Relaxed structures: Pcca BiGaO3(010) on P3221 SiO2(10-10)

1 cell of BiGaO3(010) on 2 of SiO2(10-10), with [100] along [0001]; the film is strained by −0.6% and −1.3% in the plane and +1.0% along its normal. The learned potential PET-MAD placed the film on the substrate, for up to three pairs of terminations. DFT then relaxed up to 6 Å on each side of the interface, with the rest of the substrate held and the rest of the film rigid, and the same atoms of each slab alone.

The interface (16 Bi, 16 Ga, 108 O and 30 Si atoms), relaxed in r2SCAN+rVV10:
170
Lattice="0 5.3827 0 -9.748 0 0 0 0 56" pbc="T T F"
O -5.275 4.505 6.81
O -0.401 4.505 6.81
Si -4.905 3.753 8.061
Si -0.031 3.753 8.061
O -5.613 2.419 8.603
O -0.739 2.419 8.603
O -8.673 4.196 9.157
O -3.799 4.196 9.157
O -7.62 1.178 9.747
O -2.746 1.178 9.747
Si -6.153 1.794 9.992
Si -1.279 1.794 9.992
Si -8.588 5.38 10.268
Si -3.714 5.38 10.268
O -5.193 0.599 10.499
O -0.319 0.599 10.499
O -6.186 2.972 11.095
O -1.312 2.972 11.095
O -8.052 4.76 11.652
O -3.178 4.76 11.652
Si -7.129 3.579 12.255
Si -2.255 3.579 12.255
O -8.072 2.396 12.819
O -3.198 2.396 12.819
O -6.204 4.193 13.42
O -1.33 4.193 13.42
O -5.219 1.19 13.988
O -0.345 1.19 13.988
Si -8.616 1.794 14.214
Si -3.742 1.794 14.214
Si -6.179 0 14.514
Si -1.305 0 14.514
O -7.656 0.604 14.74
O -2.782 0.604 14.74
O -8.641 2.984 15.308
O -3.767 2.984 15.308
O -5.636 4.779 15.906
O -0.762 4.779 15.906
Si -9.575 3.588 16.475
Si -4.701 3.588 16.475
O -5.636 2.398 17.043
O -0.762 2.398 17.043
O -8.641 4.193 17.641
O -3.767 4.193 17.641
O -7.656 1.19 18.209
O -2.782 1.19 18.209
Si -6.179 1.794 18.435
Si -1.305 1.794 18.435
Si -8.616 0 18.735
Si -3.742 0 18.735
O -5.219 0.604 18.961
O -0.345 0.604 18.961
O -6.204 2.984 19.529
O -1.33 2.984 19.529
O -8.073 4.779 20.127
O -3.199 4.779 20.127
Si -7.138 3.588 20.696
Si -2.264 3.588 20.696
O -8.073 2.398 21.264
O -3.199 2.398 21.264
O -6.204 4.193 21.862
O -1.33 4.193 21.862
O -5.219 1.19 22.43
O -0.345 1.19 22.43
Si -8.616 1.794 22.656
Si -3.742 1.794 22.656
Si -1.307 0.007 22.948
Si -6.172 0 22.959
O -7.651 0.604 23.179
O -2.787 0.598 23.172
O -8.689 2.957 23.775
O -3.774 2.968 23.772
O -5.6 4.79 24.348
O -0.744 4.812 24.341
Si -9.685 3.534 24.903
Si -4.756 3.534 24.921
O -5.781 2.37 25.363
O -1.003 2.423 25.381
O -8.772 4.024 26.16
O -3.868 4.006 26.206
O -7.856 1.16 26.433
O -3.018 1.133 26.559
Si -6.349 1.719 26.732
Si -1.53 1.776 26.774
Si -8.804 0.002 27.056
O -0.559 0.538 27.124
O -5.442 0.458 27.165
Si -3.923 5.314 27.181
O -6.385 2.778 27.942
O -1.583 2.815 27.992
O -8.332 4.993 28.548
O -3.484 4.944 28.7
Bi -8.346 2.924 28.904
Bi -3.567 2.724 29.006
O -2.34 1.492 30.417
O -5.108 1.226 30.499
O -7.19 3.664 30.566
O -0.136 3.742 30.588
Ga -3.669 0.198 30.967
O -4.204 3.772 31.119
Ga -0.931 2.252 31.298
Ga -5.799 2.688 31.298
Ga -8.577 4.822 31.298
O -9.242 1.118 31.637
O -3.03 0.431 32.814
O -6.439 1.865 32.878
O -1.575 3.06 32.89
O -7.923 4.452 33.005
Bi -8.268 2.446 33.888
Bi -3.365 2.382 33.88
Bi -1.269 5.071 33.921
Bi -6.115 5.18 34.002
O -6.669 3.27 35.144
O -2.836 4.31 35.14
O -7.683 0.589 35.163
O -1.823 1.608 35.165
O -4.755 1.098 35.829
O -9.626 3.787 35.824
Ga -5.823 2.444 36.559
Ga -0.949 2.442 36.559
Ga -8.557 5.135 36.556
Ga -3.682 5.137 36.556
O -9.627 1.096 37.289
O -4.753 3.791 37.293
O -2.807 0.587 37.949
O -6.699 1.608 37.95
O -1.791 3.267 37.977
O -7.707 4.309 37.968
Bi -8.311 2.441 39.159
Bi -3.437 2.439 39.156
Bi -6.066 5.14 39.152
Bi -1.192 5.143 39.154
O -6.669 3.27 40.341
O -2.836 4.31 40.337
O -7.683 0.589 40.36
O -1.823 1.608 40.362
O -4.755 1.098 41.026
O -9.626 3.787 41.021
Ga -5.823 2.444 41.756
Ga -0.949 2.442 41.756
Ga -8.557 5.135 41.753
Ga -3.682 5.137 41.753
O -9.627 1.096 42.486
O -4.753 3.791 42.49
O -2.807 0.587 43.146
O -6.699 1.608 43.147
O -1.791 3.267 43.174
O -7.707 4.309 43.165
Bi -8.352 2.427 44.347
Bi -3.471 2.46 44.349
Bi -6.106 5.129 44.352
Bi -1.224 5.147 44.354
O -7.727 0.575 45.582
O -1.88 1.623 45.573
O -6.746 3.262 45.558
O -2.853 4.313 45.574
O -4.67 1.29 46.125
O -9.546 3.6 46.131
Ga -8.561 4.981 46.899
Ga -3.684 5.293 46.892
Ga -0.947 2.406 46.977
Ga -5.821 2.485 46.969
O -0.19 0.744 47.534
O -5.068 4.148 47.523
O -2.994 0.469 48.468
O -6.367 1.63 48.462
O -1.491 3.26 48.471
O -7.864 4.415 48.47
Bi -6.073 5.113 49.17
Bi -1.204 5.161 49.176

The strained slab of Pcca BiGaO3(010) alone (16 Bi, 16 Ga and 48 O atoms), relaxed in r2SCAN+rVV10:
80
Lattice="0 5.3827 0 -9.748 0 0 0 0 33.6" pbc="T T F"
Bi -3.441 2.409 6.794
Bi -8.323 2.467 6.799
O -8.034 0.565 7.493
O -1.65 1.723 7.496
O -6.529 3.156 7.494
O -3.158 4.312 7.489
O -4.458 1.445 8.424
O -9.331 3.43 8.435
Ga -8.563 5.089 8.992
Ga -3.69 5.17 8.986
Ga -0.959 2.272 9.076
Ga -5.831 2.603 9.068
O -9.702 0.906 9.837
O -4.827 3.968 9.831
O -2.742 0.587 10.368
O -6.672 1.606 10.363
O -1.795 3.268 10.375
O -7.622 4.296 10.383
Bi -8.277 2.445 11.601
Bi -3.412 2.43 11.601
Bi -1.171 5.112 11.612
Bi -6.038 5.151 11.612
O -7.692 0.584 12.807
O -1.832 1.603 12.809
O -6.678 3.265 12.788
O -2.845 4.305 12.784
O -4.764 1.093 13.473
O -9.635 3.782 13.468
Ga -5.832 2.439 14.203
Ga -0.958 2.437 14.203
Ga -8.566 5.13 14.2
Ga -3.691 5.131 14.2
O -9.636 1.091 14.933
O -4.762 3.786 14.937
O -2.815 0.582 15.593
O -6.708 1.603 15.594
O -1.8 3.261 15.621
O -7.716 4.304 15.612
Bi -8.319 2.435 16.803
Bi -3.446 2.434 16.8
Bi -6.075 5.135 16.796
Bi -1.201 5.138 16.798
O -7.692 0.584 18.003
O -1.832 1.603 18.006
O -6.678 3.265 17.985
O -2.845 4.305 17.981
O -4.764 1.093 18.67
O -9.635 3.782 18.665
Ga -5.832 2.439 19.4
Ga -0.958 2.437 19.4
Ga -8.566 5.13 19.397
Ga -3.691 5.131 19.397
O -9.636 1.091 20.13
O -4.762 3.786 20.134
O -2.815 0.582 20.79
O -6.708 1.603 20.791
O -1.8 3.261 20.817
O -7.716 4.304 20.809
Bi -8.361 2.422 21.991
Bi -3.48 2.455 21.992
Bi -6.115 5.124 21.996
Bi -1.233 5.142 21.998
O -7.736 0.57 23.226
O -1.889 1.618 23.217
O -6.755 3.257 23.202
O -2.862 4.308 23.218
O -4.679 1.285 23.768
O -9.555 3.595 23.775
Ga -8.57 4.976 24.543
Ga -3.693 5.287 24.535
Ga -0.955 2.401 24.621
Ga -5.83 2.48 24.613
O -0.199 0.739 25.178
O -5.077 4.143 25.166
O -3.003 0.464 26.111
O -6.376 1.625 26.106
O -1.5 3.255 26.115
O -7.873 4.41 26.114
Bi -6.082 5.108 26.814
Bi -1.213 5.156 26.82

The interface (16 Bi, 16 Ga, 108 O and 30 Si atoms), relaxed in r2SCAN+rVV10:
170
Lattice="0 5.3827 0 -9.748 0 0 0 0 56" pbc="T T F"
O -8.764 3.945 7.54
O -3.89 3.945 7.54
O -6.995 0.761 7.779
O -2.122 0.761 7.779
Si -8.28 5.165 8.329
Si -3.406 5.165 8.329
Si -5.91 1.584 8.547
Si -1.036 1.584 8.547
O -9.342 1.032 8.636
O -4.468 1.032 8.636
O -6.19 2.802 9.491
O -1.316 2.802 9.491
O -7.778 4.863 9.894
O -2.904 4.863 9.894
Si -7.112 3.586 10.589
Si -2.238 3.586 10.589
O -8.122 2.469 11.164
O -3.248 2.469 11.164
O -6.176 4.16 11.775
O -1.302 4.16 11.775
O -5.216 1.18 12.298
O -0.342 1.18 12.298
Si -8.619 1.802 12.543
Si -3.745 1.802 12.543
Si -6.179 0 12.844
Si -1.305 0 12.844
O -7.656 0.604 13.07
O -2.782 0.604 13.07
O -8.641 2.984 13.638
O -3.767 2.984 13.638
O -5.636 4.779 14.236
O -0.762 4.779 14.236
Si -9.575 3.588 14.805
Si -4.701 3.588 14.805
O -5.636 2.398 15.373
O -0.762 2.398 15.373
O -8.641 4.193 15.971
O -3.767 4.193 15.971
O -7.656 1.19 16.539
O -2.782 1.19 16.539
Si -6.179 1.794 16.765
Si -1.305 1.794 16.765
Si -8.616 0 17.065
Si -3.742 0 17.065
O -5.219 0.604 17.291
O -0.345 0.604 17.291
O -6.204 2.984 17.859
O -1.33 2.984 17.859
O -8.073 4.779 18.457
O -3.199 4.779 18.457
Si -7.138 3.588 19.026
Si -2.264 3.588 19.026
O -8.073 2.398 19.594
O -3.199 2.398 19.594
O -6.204 4.193 20.192
O -1.33 4.193 20.192
O -5.219 1.19 20.76
O -0.345 1.19 20.76
Si -8.616 1.794 20.986
Si -3.742 1.794 20.986
Si -6.179 0 21.286
Si -1.305 0 21.286
O -7.656 0.604 21.512
O -2.782 0.604 21.512
O -8.641 2.984 22.08
O -3.767 2.984 22.08
O -5.607 4.821 22.681
O -0.743 4.778 22.674
Si -4.732 3.575 23.209
Si -9.567 3.59 23.277
O -5.74 2.395 23.636
O -0.787 2.48 23.949
O -3.813 4.052 24.441
O -8.63 4.164 24.454
O -7.677 1.127 24.811
O -2.746 1.06 24.84
Si -6.242 1.798 25.034
Si -1.361 1.771 25.28
Si -3.741 5.324 25.425
Si -8.591 0.004 25.519
O -5.209 0.632 25.537
O -0.349 0.572 25.743
O -6.267 2.958 26.163
O -1.636 2.759 26.539
O -7.965 4.821 26.918
O -3.279 4.83 26.889
O -8.454 2.196 27.368
Si -7.381 3.344 27.368
Si -2.573 3.551 27.676
Bi -5.444 1.227 28.239
O -3.677 2.553 28.253
Bi -0.295 0.993 28.675
O -6.384 3.351 28.701
O -1.558 4.207 28.77
O -6.881 0.402 29.649
O -4.323 0.142 29.762
O -1.75 1.883 29.984
O -9.036 2.471 29.998
Ga -5.7 4.29 30.339
Ga -0.758 3.565 30.398
Ga -3.421 1.551 30.587
O -9.517 5.246 30.62
Ga -8.069 1.102 30.809
O -4.678 2.841 31.072
O -6.446 4.852 32.042
O -1.448 3.393 32.147
O -2.889 0.673 32.2
O -7.54 2.076 32.255
Bi -1.08 1.358 33.16
Bi -3.201 4.083 33.225
Bi -5.796 1.326 33.254
Bi -8.044 4.005 33.288
O -2.58 2.182 34.433
O -6.412 3.222 34.429
O -7.425 0.52 34.454
O -1.566 4.883 34.452
O -4.494 0.009 35.118
O -9.371 2.698 35.113
Ga -8.299 1.353 35.848
Ga -3.426 1.355 35.848
Ga -5.566 4.048 35.845
Ga -0.692 4.047 35.845
O -9.37 0.008 36.578
O -4.496 2.703 36.582
O -2.55 0.519 37.239
O -6.442 4.882 37.238
O -7.457 2.178 37.266
O -1.542 3.221 37.257
Bi -5.811 1.35 38.445
Bi -0.938 1.352 38.447
Bi -8.056 4.054 38.443
Bi -3.182 4.052 38.441
O -2.58 2.182 39.63
O -6.412 3.222 39.626
O -1.566 4.883 39.648
O -7.425 0.52 39.651
O -4.494 0.009 40.315
O -9.371 2.698 40.31
Ga -8.299 1.353 41.045
Ga -3.426 1.355 41.045
Ga -5.566 4.048 41.042
Ga -0.692 4.047 41.042
O -9.37 0.008 41.775
O -4.496 2.703 41.779
O -2.55 0.519 42.436
O -6.442 4.882 42.435
O -7.457 2.178 42.462
O -1.542 3.221 42.454
Bi -0.897 1.339 43.636
Bi -5.778 1.372 43.637
Bi -3.143 4.04 43.641
Bi -8.024 4.059 43.643
O -2.502 2.174 44.846
O -7.368 0.535 44.862
O -6.395 3.224 44.863
O -1.521 4.87 44.871
O -4.578 0.201 45.413
O -9.451 2.511 45.42
Ga -0.688 3.892 46.188
Ga -5.565 4.204 46.18
Ga -8.302 1.317 46.266
Ga -3.428 1.396 46.258
O -4.18 3.06 46.811
O -9.058 5.039 46.823
O -2.881 0.541 47.751
O -7.757 2.172 47.76
O -1.384 3.327 47.758
O -6.255 4.764 47.756
Bi -3.176 4.025 48.459
Bi -8.045 4.073 48.465
